Relaxed structures from a DFT study of C at the Σ3 (112)[1-10] symmetric tilt grain boundary (coherent twin) in bcc Mo

They can include metastable forms and reference structures, such as a clean host or a free molecule. Learned potentials proposed many of the starting structures, and made any amorphous part.

A bicrystal and its third vector (CMo120), relaxed in r2SCAN:
121
Lattice="8.9117 0 0 4.4559 8.186 -0.0006 0 -0.0019 25.9459" pbc="T T T"
Mo 2.223 0.466 0.001
Mo 6.681 0.466 0.001
Mo 2.223 3.195 0.001
Mo 6.681 3.195 0.001
Mo 6.676 5.922 0.001
Mo 11.14 5.922 0.001
Mo 4.452 2.264 1.364
Mo 8.908 2.27 1.365
Mo 4.452 4.995 1.363
Mo 8.908 4.997 1.361
Mo 4.452 7.725 1.362
Mo 8.908 7.722 1.364
Mo 2.226 1.369 2.615
Mo 6.679 1.369 2.615
Mo 6.678 4.099 2.613
Mo 11.137 4.099 2.613
Mo 6.68 6.829 2.614
Mo 11.136 6.829 2.614
Mo 4.452 0.445 3.897
Mo 8.908 0.447 3.901
Mo 4.452 3.172 3.903
Mo 8.908 3.173 3.896
Mo 4.452 5.901 3.9
Mo 8.908 5.9 3.901
Mo 2.225 2.265 5.18
Mo 6.679 2.265 5.18
Mo 6.681 4.995 5.178
Mo 11.135 4.995 5.178
Mo 6.68 7.723 5.18
Mo 11.136 7.723 5.18
Mo 4.452 1.361 6.476
Mo 8.908 1.361 6.463
Mo 4.452 4.088 6.472
Mo 8.908 4.085 6.47
Mo 4.452 6.814 6.47
Mo 8.908 6.821 6.468
Mo 2.224 0.449 7.762
Mo 6.68 0.449 7.762
Mo 2.226 3.183 7.762
Mo 6.678 3.183 7.762
Mo 6.683 5.908 7.76
Mo 11.133 5.908 7.76
Mo 8.908 2.263 9.043
Mo 4.452 5 9.049
Mo 8.908 5.018 9.019
Mo 4.452 7.715 9.019
Mo 8.908 7.741 9.049
Mo 4.452 2.272 9.054
Mo 2.226 1.351 10.326
Mo 6.678 1.351 10.326
Mo 2.237 4.085 10.329
Mo 6.667 4.085 10.329
Mo 6.677 6.803 10.342
Mo 11.139 6.803 10.342
Mo 8.908 0.412 11.548
Mo 8.908 3.322 11.491
Mo 4.452 0.466 11.605
Mo 4.452 3.169 11.615
Mo 4.452 5.887 11.602
Mo 8.908 5.957 11.586
C 8.908 1.912 12.974
Mo 2.174 2.178 12.975
Mo 6.73 2.178 12.975
Mo 6.687 4.971 12.975
Mo 11.129 4.971 12.975
Mo 6.699 7.648 12.975
Mo 11.117 7.648 12.975
Mo 4.452 0.462 14.343
Mo 4.452 3.165 14.332
Mo 4.452 5.884 14.346
Mo 8.908 0.409 14.398
Mo 8.908 5.953 14.362
Mo 8.908 3.32 14.459
Mo 2.226 1.348 15.622
Mo 6.678 1.348 15.622
Mo 2.238 4.082 15.619
Mo 6.666 4.082 15.619
Mo 6.677 6.801 15.606
Mo 11.139 6.801 15.606
Mo 4.452 2.269 16.894
Mo 8.908 2.26 16.905
Mo 4.452 4.997 16.899
Mo 8.908 5.015 16.93
Mo 4.452 7.712 16.929
Mo 8.908 7.738 16.899
Mo 2.224 0.446 18.186
Mo 6.68 0.446 18.186
Mo 2.226 3.18 18.186
Mo 6.678 3.18 18.186
Mo 6.682 5.905 18.188
Mo 11.134 5.905 18.188
Mo 4.452 1.357 19.472
Mo 8.908 1.358 19.485
Mo 4.452 4.085 19.476
Mo 8.908 4.082 19.478
Mo 4.452 6.811 19.478
Mo 8.908 6.818 19.481
Mo 2.225 2.262 20.768
Mo 6.679 2.262 20.768
Mo 6.681 4.992 20.77
Mo 11.135 4.992 20.77
Mo 6.68 7.72 20.768
Mo 11.136 7.72 20.768
Mo 8.908 0.443 22.047
Mo 4.452 3.169 22.045
Mo 4.452 5.898 22.048
Mo 8.908 5.897 22.047
Mo 4.452 0.442 22.051
Mo 8.908 3.17 22.052
Mo 2.226 1.366 23.334
Mo 6.679 1.366 23.334
Mo 6.678 4.095 23.336
Mo 11.137 4.095 23.336
Mo 6.68 6.825 23.335
Mo 11.136 6.825 23.335
Mo 4.452 2.261 24.584
Mo 8.908 2.267 24.583
Mo 4.452 4.991 24.585
Mo 8.908 4.994 24.587
Mo 4.452 7.721 24.586
Mo 8.908 7.718 24.584

A bicrystal and its third vector (CMo60), relaxed in r2SCAN:
61
Lattice="4.4559 2.7287 0 -4.4559 5.4573 -0.0001 0.0001 -0.0004 26.0123" pbc="T T T"
Mo -2.224 3.205 0.001
Mo 2.232 3.205 0.001
Mo -2.221 5.934 0.001
Mo 0.003 2.276 1.363
Mo 0.003 5.004 1.36
Mo 0.004 7.735 1.36
Mo 2.232 1.379 2.612
Mo -2.225 4.107 2.611
Mo 2.23 4.109 2.611
Mo 0.002 0.453 3.899
Mo 0.001 3.182 3.896
Mo 0.001 5.908 3.899
Mo 2.227 2.272 5.177
Mo -2.228 5 5.176
Mo 2.228 5 5.181
Mo 0.001 1.364 6.463
Mo -0.001 4.094 6.47
Mo -0.004 6.824 6.468
Mo -2.228 3.181 7.758
Mo 2.224 3.182 7.761
Mo -2.233 5.907 7.759
Mo 0 2.267 9.045
Mo -0.007 5.016 9.03
Mo -0.004 7.718 9.023
Mo -2.246 4.086 10.345
Mo 2.233 4.09 10.328
Mo -2.23 6.806 10.336
Mo 0.009 3.311 11.51
Mo -0.015 0.411 11.578
Mo 0.001 5.934 11.624
C -0.015 1.907 13.007
Mo 2.146 2.113 13.007
Mo -2.194 4.91 13.007
Mo 2.285 4.888 13.007
Mo -0.015 0.411 14.436
Mo 0.001 5.934 14.39
Mo 0.009 3.311 14.504
Mo -2.245 4.086 15.669
Mo 2.233 4.091 15.686
Mo -2.23 6.806 15.678
Mo 0 2.267 16.969
Mo -0.007 5.017 16.984
Mo -0.004 7.719 16.991
Mo -2.228 3.181 18.256
Mo 2.224 3.183 18.253
Mo -2.233 5.907 18.255
Mo 0 4.094 19.544
Mo -0.004 6.824 19.546
Mo 0.001 1.364 19.551
Mo 2.227 2.273 20.837
Mo -2.228 5 20.838
Mo 2.228 5 20.833
Mo 0.002 0.453 22.115
Mo 0.001 3.182 22.118
Mo 0.001 5.909 22.115
Mo 2.232 1.379 23.402
Mo -2.225 4.107 23.403
Mo 2.23 4.109 23.403
Mo 0.003 2.276 24.651
Mo 0.003 5.004 24.654
Mo 0.004 7.735 24.654

A bicrystal and its third vector (CMo20), relaxed in r2SCAN:
21
Lattice="4.4559 0 0 0 2.7287 0 0 -0.0003 26.2877" pbc="T T T"
Mo 2.225 0.471 0.001
Mo 4.453 2.271 1.354
Mo 2.224 1.372 2.615
Mo 4.452 0.454 3.901
Mo 2.224 2.271 5.185
Mo 4.452 1.374 6.469
Mo 2.223 0.451 7.766
Mo 4.451 2.277 9.033
Mo 2.223 1.377 10.354
Mo 4.451 0.523 11.595
C 4.451 1.88 13.145
Mo 2.223 1.99 13.145
Mo 4.451 0.523 14.695
Mo 2.223 1.378 15.935
Mo 4.451 2.278 17.257
Mo 2.223 0.452 18.523
Mo 4.452 1.375 19.821
Mo 2.224 2.273 21.105
Mo 4.452 0.455 22.389
Mo 2.225 1.373 23.674
Mo 4.453 2.272 24.935
